Relaxed structures from a DFT study of the reaction SiHCl3(g) → SiHCl2* + Cl* (dissociative adsorption; the two halves go to facing atoms of two dimer rows) at whichever two nearby dimer atoms give the lowest path (bare Si and bare Si) on clean Ge(001)-2×1, with its top layer of Si

They can include metastable forms and reference structures, such as a clean host or a free molecule. Learned potentials proposed many of the starting structures, and made any amorphous part.

A slab (Cl3Ge96H33Si17), relaxed in r2SCAN+rVV10 with the first 64 atoms held:
149
Lattice="16.001 0 0 0 16.001 0 0 0 27.5" pbc="T T F"
H 2 0.829 6
H 6 0.829 6
H 10.001 0.829 6
H 14.001 0.829 6
H 2 3.171 6
H 6 3.171 6
H 10.001 3.171 6
H 14.001 3.171 6
H 2 4.829 6
H 6 4.829 6
H 10.001 4.829 6
H 14.001 4.829 6
H 2 7.171 6
H 6 7.171 6
H 10.001 7.171 6
H 14.001 7.171 6
H 2 8.83 6
H 6 8.83 6
H 10.001 8.83 6
H 14.001 8.83 6
H 2 11.172 6
H 6 11.172 6
H 10.001 11.172 6
H 14.001 11.172 6
H 2 12.83 6
H 6 12.83 6
H 10.001 12.83 6
H 14.001 12.83 6
H 2 15.172 6
H 6 15.172 6
H 10.001 15.172 6
H 14.001 15.172 6
Ge 2 2 7
Ge 6 2 7
Ge 10.001 2 7
Ge 14.001 2 7
Ge 2 6 7
Ge 6 6 7
Ge 10.001 6 7
Ge 14.001 6 7
Ge 2 10.001 7
Ge 6 10.001 7
Ge 10.001 10.001 7
Ge 14.001 10.001 7
Ge 2 14.001 7
Ge 6 14.001 7
Ge 10.001 14.001 7
Ge 14.001 14.001 7
Ge 0 2 8.414
Ge 4 2 8.414
Ge 8.001 2 8.414
Ge 12.001 2 8.414
Ge 0 6 8.414
Ge 4 6 8.414
Ge 8.001 6 8.414
Ge 12.001 6 8.414
Ge 0 10.001 8.414
Ge 4 10.001 8.414
Ge 8.001 10.001 8.414
Ge 12.001 10.001 8.414
Ge 0 14.001 8.414
Ge 4 14.001 8.414
Ge 8.001 14.001 8.414
Ge 12.001 14.001 8.414
Ge 4.018 -0.002 9.829
Ge 7.931 -0.001 9.824
Ge 12.012 0.001 9.825
Ge 15.924 0.001 9.82
Ge 4.079 4 9.822
Ge 7.988 4 9.825
Ge 12.074 4 9.821
Ge 15.987 4 9.827
Ge 4.017 8.002 9.83
Ge 7.93 8.002 9.825
Ge 12.01 8 9.826
Ge 15.923 8 9.819
Ge 4.078 12 9.82
Ge 7.989 12.001 9.825
Ge 12.074 12 9.817
Ge 15.981 12.002 9.822
Ge 1.957 0.001 11.121
Ge 2.045 4.001 11.121
Ge 10.04 4 11.123
Ge 1.956 8 11.119
Ge 9.961 8.005 11.134
Ge 2.038 12.002 11.108
Ge 10.043 12 11.119
Ge 9.963 15.999 11.13
Ge 13.964 0.003 11.348
Ge 13.963 7.997 11.347
Ge 14.031 12.001 11.348
Ge 5.972 -0.002 11.358
Ge 6.038 4.001 11.356
Ge 14.034 3.999 11.353
Ge 5.972 8.004 11.36
Ge 6.036 12.001 11.353
Ge 2.001 2.001 12.496
Ge 10.001 2.002 12.497
Ge 2.001 6.002 12.498
Ge 10.002 5.998 12.499
Ge 1.991 10.008 12.483
Ge 9.999 10.007 12.5
Ge 1.992 13.995 12.488
Ge 10.005 13.996 12.494
Ge 6.007 2 12.836
Ge 13.994 2 12.832
Ge 6.006 6.002 12.836
Ge 13.996 5.999 12.829
Ge 6.011 10.007 12.84
Ge 13.98 9.996 12.818
Ge 6.011 13.996 12.835
Ge 13.98 14.005 12.819
Ge 0.123 1.899 14.134
Ge 8.132 1.889 14.145
Ge 3.876 2.107 14.139
Ge 11.868 2.097 14.141
Ge 3.877 5.9 14.141
Ge 11.873 5.897 14.14
Ge 0.122 6.103 14.135
Ge 8.132 6.105 14.145
Ge 0.105 9.888 14.118
Ge 8.154 9.919 14.134
Ge 3.864 10.102 14.117
Ge 11.871 10.124 14.14
Ge 3.867 13.906 14.123
Ge 11.87 13.875 14.141
Ge 0.105 14.11 14.121
Ge 8.158 14.078 14.121
Si 2.956 8.003 14.848
Si 10.971 8.013 14.834
Si 0.98 11.998 14.837
Si 10.964 15.983 14.839
Si 2.959 0.004 14.851
Si 1.038 4.001 14.853
Si 9.041 3.997 14.86
Si 9.026 12 15.039
Si 3.215 12.001 15.528
Si 3.262 4.003 15.57
Si 11.265 3.998 15.568
Si 0.731 8.004 15.562
Si 8.756 8.012 15.553
Si 0.732 15.997 15.559
Si 8.745 15.98 15.555
Si 11.353 11.999 15.653
H 5.989 12.284 15.745
Si 6.128 11.899 17.152
Cl 8.232 12.03 17.426
Cl 5.681 9.971 17.547
Cl 5.369 13.2 18.488

A slab (Cl3Ge96H33Si17), relaxed in r2SCAN+rVV10 with the first 64 atoms held:
149
Lattice="16.001 0 0 0 16.001 0 0 0 27.5" pbc="T T F"
H 2 0.829 6
H 6 0.829 6
H 10.001 0.829 6
H 14.001 0.829 6
H 2 3.171 6
H 6 3.171 6
H 10.001 3.171 6
H 14.001 3.171 6
H 2 4.829 6
H 6 4.829 6
H 10.001 4.829 6
H 14.001 4.829 6
H 2 7.171 6
H 6 7.171 6
H 10.001 7.171 6
H 14.001 7.171 6
H 2 8.83 6
H 6 8.83 6
H 10.001 8.83 6
H 14.001 8.83 6
H 2 11.172 6
H 6 11.172 6
H 10.001 11.172 6
H 14.001 11.172 6
H 2 12.83 6
H 6 12.83 6
H 10.001 12.83 6
H 14.001 12.83 6
H 2 15.172 6
H 6 15.172 6
H 10.001 15.172 6
H 14.001 15.172 6
Ge 2 2 7
Ge 6 2 7
Ge 10.001 2 7
Ge 14.001 2 7
Ge 2 6 7
Ge 6 6 7
Ge 10.001 6 7
Ge 14.001 6 7
Ge 2 10.001 7
Ge 6 10.001 7
Ge 10.001 10.001 7
Ge 14.001 10.001 7
Ge 2 14.001 7
Ge 6 14.001 7
Ge 10.001 14.001 7
Ge 14.001 14.001 7
Ge 0 2 8.414
Ge 4 2 8.414
Ge 8.001 2 8.414
Ge 12.001 2 8.414
Ge 0 6 8.414
Ge 4 6 8.414
Ge 8.001 6 8.414
Ge 12.001 6 8.414
Ge 0 10.001 8.414
Ge 4 10.001 8.414
Ge 8.001 10.001 8.414
Ge 12.001 10.001 8.414
Ge 0 14.001 8.414
Ge 4 14.001 8.414
Ge 8.001 14.001 8.414
Ge 12.001 14.001 8.414
Ge 7.944 0.001 9.82
Ge 12.006 0.001 9.824
Ge 4.081 4 9.821
Ge 7.986 4.001 9.822
Ge 12.07 4 9.816
Ge 15.983 4 9.831
Ge 4.023 8.005 9.835
Ge 7.944 7.999 9.82
Ge 12.006 7.999 9.825
Ge 15.92 8.004 9.827
Ge 4.087 12 9.817
Ge 8.001 12.001 9.823
Ge 12.066 12.001 9.815
Ge 15.967 12.001 9.824
Ge 4.023 15.996 9.835
Ge 15.92 15.998 9.827
Ge 1.956 0.005 11.13
Ge 2.048 4 11.117
Ge 10.037 4.001 11.115
Ge 1.956 7.995 11.13
Ge 9.967 8.013 11.143
Ge 2.036 12.001 11.091
Ge 10.046 12.001 11.13
Ge 9.968 15.988 11.143
Ge 5.987 0.005 11.346
Ge 5.987 7.996 11.346
Ge 6.045 12.001 11.344
Ge 13.954 0.001 11.35
Ge 6.037 4 11.354
Ge 14.025 4 11.351
Ge 13.954 8 11.35
Ge 14.016 12.001 11.353
Ge 2.001 2.002 12.509
Ge 10.004 2.007 12.487
Ge 2 5.997 12.509
Ge 10.003 5.994 12.49
Ge 2.001 10.025 12.488
Ge 9.991 10.01 12.509
Ge 2.003 13.976 12.488
Ge 9.991 13.992 12.511
Ge 6.017 2 12.833
Ge 13.976 2.003 12.828
Ge 6.016 6.001 12.832
Ge 13.976 5.998 12.827
Ge 6.081 9.995 12.812
Ge 13.936 9.998 12.826
Ge 6.081 14.006 12.811
Ge 13.936 14.004 12.824
Ge 0.105 1.909 14.129
Ge 8.139 1.893 14.138
Ge 3.889 2.116 14.148
Ge 11.855 2.097 14.14
Ge 3.889 5.887 14.147
Ge 11.856 5.903 14.142
Ge 0.104 6.089 14.129
Ge 8.138 6.107 14.14
Ge 0.077 9.886 14.103
Ge 3.938 10.007 14.069
Ge 8.18 9.977 14.147
Ge 3.939 13.998 14.07
Ge 8.179 14.024 14.147
Ge 0.078 14.113 14.101
Ge 11.839 10.148 14.174
Ge 11.84 13.852 14.175
Si 10.951 8.024 14.83
Si 10.951 15.977 14.829
Si 2.945 0.032 14.86
Si 1.032 3.999 14.854
Si 9.042 4 14.857
Si 2.945 7.972 14.858
Si 0.823 12 14.9
Si 3.201 12.002 15.211
Si 8.871 12 15.308
Si 0.709 8.001 15.543
Si 8.737 8.027 15.524
Si 0.71 15.998 15.544
Si 8.737 15.975 15.523
Si 3.26 4.002 15.588
Si 11.266 4 15.571
Si 11.298 12 15.715
Cl 7.928 11.999 17.179
Si 3.508 11.999 17.518
H 4.888 12.01 18.038
Cl 2.568 10.31 18.22
Cl 2.538 13.667 18.228

A slab (Cl3Ge96H33Si17), relaxed in r2SCAN+rVV10 with the first 64 atoms held:
149
Lattice="16.001 0 0 0 16.001 0 0 0 27.5" pbc="T T F"
H 2 0.829 6
H 6 0.829 6
H 10.001 0.829 6
H 14.001 0.829 6
H 2 3.171 6
H 6 3.171 6
H 10.001 3.171 6
H 14.001 3.171 6
H 2 4.829 6
H 6 4.829 6
H 10.001 4.829 6
H 14.001 4.829 6
H 2 7.171 6
H 6 7.171 6
H 10.001 7.171 6
H 14.001 7.171 6
H 2 8.83 6
H 6 8.83 6
H 10.001 8.83 6
H 14.001 8.83 6
H 2 11.172 6
H 6 11.172 6
H 10.001 11.172 6
H 14.001 11.172 6
H 2 12.83 6
H 6 12.83 6
H 10.001 12.83 6
H 14.001 12.83 6
H 2 15.172 6
H 6 15.172 6
H 10.001 15.172 6
H 14.001 15.172 6
Ge 2 2 7
Ge 6 2 7
Ge 10.001 2 7
Ge 14.001 2 7
Ge 2 6 7
Ge 6 6 7
Ge 10.001 6 7
Ge 14.001 6 7
Ge 2 10.001 7
Ge 6 10.001 7
Ge 10.001 10.001 7
Ge 14.001 10.001 7
Ge 2 14.001 7
Ge 6 14.001 7
Ge 10.001 14.001 7
Ge 14.001 14.001 7
Ge 0 2 8.414
Ge 4 2 8.414
Ge 8.001 2 8.414
Ge 12.001 2 8.414
Ge 0 6 8.414
Ge 4 6 8.414
Ge 8.001 6 8.414
Ge 12.001 6 8.414
Ge 0 10.001 8.414
Ge 4 10.001 8.414
Ge 8.001 10.001 8.414
Ge 12.001 10.001 8.414
Ge 0 14.001 8.414
Ge 4 14.001 8.414
Ge 8.001 14.001 8.414
Ge 12.001 14.001 8.414
Ge 4.012 0 9.826
Ge 7.924 -0.001 9.822
Ge 12.015 0 9.826
Ge 15.923 -0.001 9.822
Ge 4.077 4 9.821
Ge 7.987 4 9.826
Ge 12.077 4 9.821
Ge 15.989 4 9.826
Ge 4.012 8 9.827
Ge 7.926 8.001 9.823
Ge 12.014 8 9.827
Ge 15.924 8.001 9.822
Ge 4.076 12 9.819
Ge 7.987 12.001 9.826
Ge 12.079 12 9.818
Ge 15.988 12.002 9.825
Ge 1.956 0 11.122
Ge 9.961 0.001 11.121
Ge 2.044 4.003 11.122
Ge 10.042 4 11.119
Ge 1.956 8.003 11.123
Ge 9.96 8.001 11.126
Ge 2.042 12.005 11.119
Ge 10.045 12 11.116
Ge 5.963 -0.001 11.354
Ge 6.035 3.999 11.355
Ge 14.037 3.998 11.353
Ge 5.964 8.001 11.354
Ge 13.965 8.003 11.357
Ge 6.033 11.999 11.352
Ge 14.036 12.002 11.353
Ge 13.964 15.999 11.357
Ge 2 2.002 12.494
Ge 9.999 2.001 12.494
Ge 2.001 6.002 12.498
Ge 10.004 5.998 12.496
Ge 1.998 10.006 12.491
Ge 10.005 10.004 12.495
Ge 1.999 14.002 12.498
Ge 10.007 14 12.487
Ge 5.998 1.999 12.834
Ge 14 1.999 12.834
Ge 5.998 6.001 12.832
Ge 14.005 5.998 12.829
Ge 5.994 10.001 12.833
Ge 13.995 10.006 12.835
Ge 5.995 13.998 12.828
Ge 13.993 13.998 12.836
Ge 0.128 1.897 14.138
Ge 8.126 1.888 14.138
Ge 3.87 2.105 14.138
Ge 11.87 2.097 14.137
Ge 3.874 5.899 14.144
Ge 11.88 5.887 14.134
Ge 0.128 6.105 14.14
Ge 8.128 6.094 14.135
Ge 0.125 9.902 14.134
Ge 8.131 9.899 14.12
Ge 3.865 10.111 14.138
Ge 11.87 10.123 14.146
Ge 3.872 13.895 14.145
Ge 11.865 13.881 14.147
Ge 0.122 14.105 14.139
Ge 8.133 14.094 14.107
Si 10.985 8.002 14.831
Si 10.959 15.989 14.849
Si 2.958 -0.001 14.852
Si 1.041 4.001 14.855
Si 9.04 3.991 14.856
Si 2.957 8.004 14.853
Si 1.039 12.004 14.853
Si 9.025 11.998 14.882
Si 8.768 7.999 15.532
Si 0.735 0 15.572
Si 3.264 4.001 15.575
Si 11.264 3.995 15.569
Si 0.735 8.005 15.569
Si 3.263 12.002 15.584
Si 11.271 12 15.626
Si 8.734 15.981 15.555
Cl 5.689 9.387 17.375
Cl 7.352 12.27 17.459
H 8.417 9.718 18.26
Si 7.139 10.429 18.345
Cl 6.596 10.716 20.273

A slab (Cl3Ge96H33Si17), relaxed in r2SCAN+rVV10 with the first 64 atoms held:
149
Lattice="16.001 0 0 0 16.001 0 0 0 27.5" pbc="T T F"
H 2 0.829 6
H 6 0.829 6
H 10.001 0.829 6
H 14.001 0.829 6
H 2 3.171 6
H 6 3.171 6
H 10.001 3.171 6
H 14.001 3.171 6
H 2 4.829 6
H 6 4.829 6
H 10.001 4.829 6
H 14.001 4.829 6
H 2 7.171 6
H 6 7.171 6
H 10.001 7.171 6
H 14.001 7.171 6
H 2 8.83 6
H 6 8.83 6
H 10.001 8.83 6
H 14.001 8.83 6
H 2 11.172 6
H 6 11.172 6
H 10.001 11.172 6
H 14.001 11.172 6
H 2 12.83 6
H 6 12.83 6
H 10.001 12.83 6
H 14.001 12.83 6
H 2 15.172 6
H 6 15.172 6
H 10.001 15.172 6
H 14.001 15.172 6
Ge 2 2 7
Ge 6 2 7
Ge 10.001 2 7
Ge 14.001 2 7
Ge 2 6 7
Ge 6 6 7
Ge 10.001 6 7
Ge 14.001 6 7
Ge 2 10.001 7
Ge 6 10.001 7
Ge 10.001 10.001 7
Ge 14.001 10.001 7
Ge 2 14.001 7
Ge 6 14.001 7
Ge 10.001 14.001 7
Ge 14.001 14.001 7
Ge 0 2 8.414
Ge 4 2 8.414
Ge 8.001 2 8.414
Ge 12.001 2 8.414
Ge 0 6 8.414
Ge 4 6 8.414
Ge 8.001 6 8.414
Ge 12.001 6 8.414
Ge 0 10.001 8.414
Ge 4 10.001 8.414
Ge 8.001 10.001 8.414
Ge 12.001 10.001 8.414
Ge 0 14.001 8.414
Ge 4 14.001 8.414
Ge 8.001 14.001 8.414
Ge 12.001 14.001 8.414
Ge 4.016 0 9.829
Ge 7.927 0.001 9.822
Ge 12.012 0 9.828
Ge 15.925 0 9.821
Ge 4.071 3.998 9.817
Ge 7.988 4 9.827
Ge 12.071 4.001 9.825
Ge 15.984 4 9.826
Ge 4.01 8 9.825
Ge 7.933 8.001 9.816
Ge 12.026 8.001 9.819
Ge 15.927 8 9.82
Ge 4.071 12.002 9.818
Ge 7.988 12.001 9.828
Ge 12.069 11.999 9.827
Ge 15.983 12.002 9.826
Ge 1.958 -0.001 11.122
Ge 9.958 0.003 11.127
Ge 2.039 3.999 11.119
Ge 10.037 4.004 11.134
Ge 1.957 7.999 11.124
Ge 9.972 8.003 11.105
Ge 2.038 12.001 11.119
Ge 10.035 11.999 11.139
Ge 6.03 3.99 11.344
Ge 5.97 8 11.34
Ge 6.03 12.009 11.346
Ge 5.97 0.001 11.359
Ge 13.966 0.001 11.355
Ge 14.034 4.002 11.355
Ge 13.974 7.999 11.355
Ge 14.033 11.998 11.355
Ge 2.003 2 12.493
Ge 10.002 2.001 12.507
Ge 2.004 5.997 12.496
Ge 10.044 6.015 12.478
Ge 2.002 10.003 12.492
Ge 10.038 9.987 12.486
Ge 2.003 14 12.495
Ge 10.001 14.007 12.506
Ge 6.005 2.002 12.841
Ge 14.002 2.001 12.834
Ge 5.982 5.995 12.805
Ge 14.001 5.998 12.833
Ge 5.98 10.004 12.81
Ge 14.001 10 12.835
Ge 6.003 14.001 12.838
Ge 14.004 14 12.832
Ge 0.132 1.899 14.137
Ge 3.873 2.106 14.139
Ge 11.878 2.107 14.147
Ge 3.874 5.896 14.139
Ge 11.865 5.934 14.119
Ge 8.128 6.019 14.056
Ge 0.129 6.105 14.137
Ge 0.13 9.896 14.136
Ge 8.121 9.976 14.074
Ge 3.869 10.104 14.137
Ge 11.865 10.058 14.121
Ge 3.874 13.895 14.14
Ge 11.88 13.905 14.144
Ge 0.131 14.102 14.138
Ge 8.132 1.893 14.159
Ge 8.129 14.118 14.153
Si 2.963 0 14.854
Si 10.963 0.005 14.867
Si 1.047 4.004 14.853
Si 9.087 3.977 14.869
Si 2.962 7.999 14.851
Si 1.046 11.998 14.853
Si 9.079 12.03 14.853
Si 8.855 7.994 15.242
Si 11.263 7.994 15.251
Si 11.289 11.979 15.535
Si 0.739 0.001 15.566
Si 8.74 0.002 15.59
Si 3.271 4.002 15.578
Si 11.304 4.025 15.559
Si 0.739 8 15.572
Si 3.27 11.999 15.577
Cl 11.87 7.995 17.242
Cl 5.896 8.17 17.161
Si 7.932 7.886 17.374
Cl 8.261 6.017 18.158
H 8.403 8.881 18.358

A slab (Cl3Ge96H33Si17), relaxed in r2SCAN+rVV10 with the first 64 atoms held:
149
Lattice="16.001 0 0 0 16.001 0 0 0 27.5" pbc="T T F"
H 2 0.829 6
H 6 0.829 6
H 10.001 0.829 6
H 14.001 0.829 6
H 2 3.171 6
H 6 3.171 6
H 10.001 3.171 6
H 14.001 3.171 6
H 2 4.829 6
H 6 4.829 6
H 10.001 4.829 6
H 14.001 4.829 6
H 2 7.171 6
H 6 7.171 6
H 10.001 7.171 6
H 14.001 7.171 6
H 2 8.83 6
H 6 8.83 6
H 10.001 8.83 6
H 14.001 8.83 6
H 2 11.172 6
H 6 11.172 6
H 10.001 11.172 6
H 14.001 11.172 6
H 2 12.83 6
H 6 12.83 6
H 10.001 12.83 6
H 14.001 12.83 6
H 2 15.172 6
H 6 15.172 6
H 10.001 15.172 6
H 14.001 15.172 6
Ge 2 2 7
Ge 6 2 7
Ge 10.001 2 7
Ge 14.001 2 7
Ge 2 6 7
Ge 6 6 7
Ge 10.001 6 7
Ge 14.001 6 7
Ge 2 10.001 7
Ge 6 10.001 7
Ge 10.001 10.001 7
Ge 14.001 10.001 7
Ge 2 14.001 7
Ge 6 14.001 7
Ge 10.001 14.001 7
Ge 14.001 14.001 7
Ge 0 2 8.414
Ge 4 2 8.414
Ge 8.001 2 8.414
Ge 12.001 2 8.414
Ge 0 6 8.414
Ge 4 6 8.414
Ge 8.001 6 8.414
Ge 12.001 6 8.414
Ge 0 10.001 8.414
Ge 4 10.001 8.414
Ge 8.001 10.001 8.414
Ge 12.001 10.001 8.414
Ge 0 14.001 8.414
Ge 4 14.001 8.414
Ge 8.001 14.001 8.414
Ge 12.001 14.001 8.414
Ge 12.022 0.001 9.832
Ge 15.93 0 9.821
Ge 4.058 3.999 9.807
Ge 7.982 4.01 9.826
Ge 12.063 4.003 9.83
Ge 15.98 3.998 9.825
Ge 4.019 8.002 9.826
Ge 7.933 8.002 9.821
Ge 12.031 8 9.818
Ge 15.94 7.999 9.811
Ge 4.062 12.001 9.813
Ge 7.968 11.992 9.821
Ge 12.049 12.001 9.83
Ge 15.981 12.003 9.827
Ge 4.024 15.999 9.833
Ge 7.957 15.998 9.839
Ge 2.033 3.998 11.119
Ge 10.027 4.007 11.147
Ge 1.965 8.003 11.122
Ge 9.981 8.031 11.109
Ge 2.035 12.002 11.121
Ge 10.006 12.015 11.134
Ge 1.963 15.998 11.123
Ge 9.99 15.988 11.167
Ge 6.012 3.996 11.324
Ge 13.987 7.997 11.335
Ge 6.009 11.998 11.338
Ge 14.024 12.016 11.346
Ge 14.03 3.98 11.356
Ge 5.974 8.019 11.354
Ge 5.988 15.979 11.36
Ge 13.978 15.997 11.357
Ge 2 2 12.492
Ge 10.044 2.008 12.524
Ge 2.002 5.999 12.488
Ge 9.999 6.047 12.489
Ge 2.002 10.002 12.496
Ge 9.951 10.005 12.486
Ge 2 13.999 12.501
Ge 10.006 13.989 12.548
Ge 5.972 2.004 12.802
Ge 5.952 5.991 12.789
Ge 14.036 5.996 12.808
Ge 6.006 10.016 12.836
Ge 14.03 10.001 12.792
Ge 6.016 13.977 12.842
Ge 13.988 14.001 12.845
Ge 13.991 1.988 12.852
Ge 0.129 1.892 14.137
Ge 8.082 1.986 14.128
Ge 3.866 2.105 14.137
Ge 3.862 5.896 14.141
Ge 11.92 5.875 14.122
Ge 8.073 6.024 14.072
Ge 0.142 6.1 14.139
Ge 0.131 9.897 14.138
Ge 3.876 10.108 14.136
Ge 8.136 10.139 14.118
Ge 11.893 10.077 14.052
Ge 3.88 13.883 14.137
Ge 11.859 13.998 14.147
Ge 0.123 14.102 14.139
Ge 11.863 2.002 14.168
Ge 8.122 13.797 14.176
Si 9.11 4.013 14.849
Si 2.962 8.007 14.85
Si 11.119 7.986 14.845
Si 9.06 15.908 14.81
Si 2.972 15.99 14.849
Si 1.048 3.992 14.853
Si 1.039 12.002 14.856
Si 8.759 8.048 15.184
Si 11.074 11.999 15.318
Si 11.264 15.992 15.393
Si 11.325 3.974 15.536
Si 3.272 3.999 15.582
Si 0.735 8 15.577
Si 3.263 11.995 15.577
Si 0.749 15.997 15.563
Si 8.663 11.945 15.695
Cl 12.027 11.896 17.174
Cl 5.966 8.12 17.264
Si 8.014 7.899 17.384
Cl 8.434 6.034 18.141
H 8.514 8.893 18.354

A slab (Cl3Ge96H33Si17), relaxed in r2SCAN+rVV10 with the first 64 atoms held:
149
Lattice="16.001 0 0 0 16.001 0 0 0 27.5" pbc="T T F"
H 2 0.829 6
H 6 0.829 6
H 10.001 0.829 6
H 14.001 0.829 6
H 2 3.171 6
H 6 3.171 6
H 10.001 3.171 6
H 14.001 3.171 6
H 2 4.829 6
H 6 4.829 6
H 10.001 4.829 6
H 14.001 4.829 6
H 2 7.171 6
H 6 7.171 6
H 10.001 7.171 6
H 14.001 7.171 6
H 2 8.83 6
H 6 8.83 6
H 10.001 8.83 6
H 14.001 8.83 6
H 2 11.172 6
H 6 11.172 6
H 10.001 11.172 6
H 14.001 11.172 6
H 2 12.83 6
H 6 12.83 6
H 10.001 12.83 6
H 14.001 12.83 6
H 2 15.172 6
H 6 15.172 6
H 10.001 15.172 6
H 14.001 15.172 6
Ge 2 2 7
Ge 6 2 7
Ge 10.001 2 7
Ge 14.001 2 7
Ge 2 6 7
Ge 6 6 7
Ge 10.001 6 7
Ge 14.001 6 7
Ge 2 10.001 7
Ge 6 10.001 7
Ge 10.001 10.001 7
Ge 14.001 10.001 7
Ge 2 14.001 7
Ge 6 14.001 7
Ge 10.001 14.001 7
Ge 14.001 14.001 7
Ge 0 2 8.414
Ge 4 2 8.414
Ge 8.001 2 8.414
Ge 12.001 2 8.414
Ge 0 6 8.414
Ge 4 6 8.414
Ge 8.001 6 8.414
Ge 12.001 6 8.414
Ge 0 10.001 8.414
Ge 4 10.001 8.414
Ge 8.001 10.001 8.414
Ge 12.001 10.001 8.414
Ge 0 14.001 8.414
Ge 4 14.001 8.414
Ge 8.001 14.001 8.414
Ge 12.001 14.001 8.414
Ge 4.013 0 9.828
Ge 7.925 -0.001 9.82
Ge 12.013 -0.001 9.827
Ge 15.925 0 9.82
Ge 4.07 3.998 9.816
Ge 7.99 4 9.828
Ge 12.068 4.003 9.83
Ge 15.983 4 9.827
Ge 4.01 8 9.825
Ge 7.935 7.999 9.816
Ge 12.03 8 9.819
Ge 15.931 8 9.822
Ge 4.067 12.003 9.816
Ge 7.984 12.004 9.824
Ge 12.068 11.999 9.828
Ge 15.983 12.002 9.826
Ge 1.956 -0.001 11.122
Ge 9.957 -0.001 11.122
Ge 2.039 3.999 11.119
Ge 10.035 4.009 11.146
Ge 1.959 8 11.13
Ge 9.976 7.998 11.105
Ge 2.037 12 11.121
Ge 10.029 12.001 11.134
Ge 6.031 3.988 11.34
Ge 5.971 7.999 11.339
Ge 6.028 12.012 11.338
Ge 5.968 0 11.355
Ge 13.968 -0.001 11.354
Ge 14.032 4.006 11.361
Ge 13.977 8 11.357
Ge 14.034 11.995 11.358
Ge 2.002 2 12.492
Ge 9.996 1.994 12.501
Ge 2.009 5.995 12.499
Ge 10.042 6.021 12.499
Ge 2.003 10.004 12.501
Ge 10.03 9.988 12.472
Ge 2.001 14 12.495
Ge 9.999 14.006 12.506
Ge 6.001 1.998 12.836
Ge 14.008 1.999 12.833
Ge 5.989 5.99 12.8
Ge 14.005 6.004 12.844
Ge 5.984 10.011 12.798
Ge 14.005 9.998 12.839
Ge 5.999 14.001 12.834
Ge 14.008 14 12.832
Ge 0.133 1.895 14.141
Ge 8.127 1.88 14.15
Ge 3.872 2.101 14.138
Ge 11.878 2.091 14.134
Ge 3.886 5.881 14.136
Ge 11.869 5.945 14.14
Ge 8.122 6.022 14.079
Ge 0.137 6.101 14.143
Ge 0.132 9.895 14.149
Ge 8.121 9.98 14.066
Ge 3.881 10.116 14.135
Ge 11.855 10.056 14.099
Ge 3.872 13.895 14.14
Ge 11.882 13.904 14.142
Ge 0.132 14.102 14.143
Ge 8.123 14.12 14.152
Si 9.08 3.965 14.846
Si 2.996 7.997 14.83
Si 9.077 12.034 14.84
Si 1.05 3.997 14.857
Si 1.046 11.999 14.86
Si 2.961 15.999 14.855
Si 10.959 15.998 14.866
Si 8.849 8.004 15.258
Si 11.25 8.014 15.258
Si 11.287 4.009 15.529
Si 0.788 7.996 15.549
Si 11.289 11.974 15.52
Si 8.734 -0.001 15.591
Si 3.275 3.994 15.581
Si 3.274 12.003 15.582
Si 0.738 15.999 15.576
Cl 8.125 8.012 17.207
Si 11.877 8.279 17.49
Cl 13.846 8.889 17.497
H 11.101 9.309 18.21
Cl 11.719 6.525 18.537
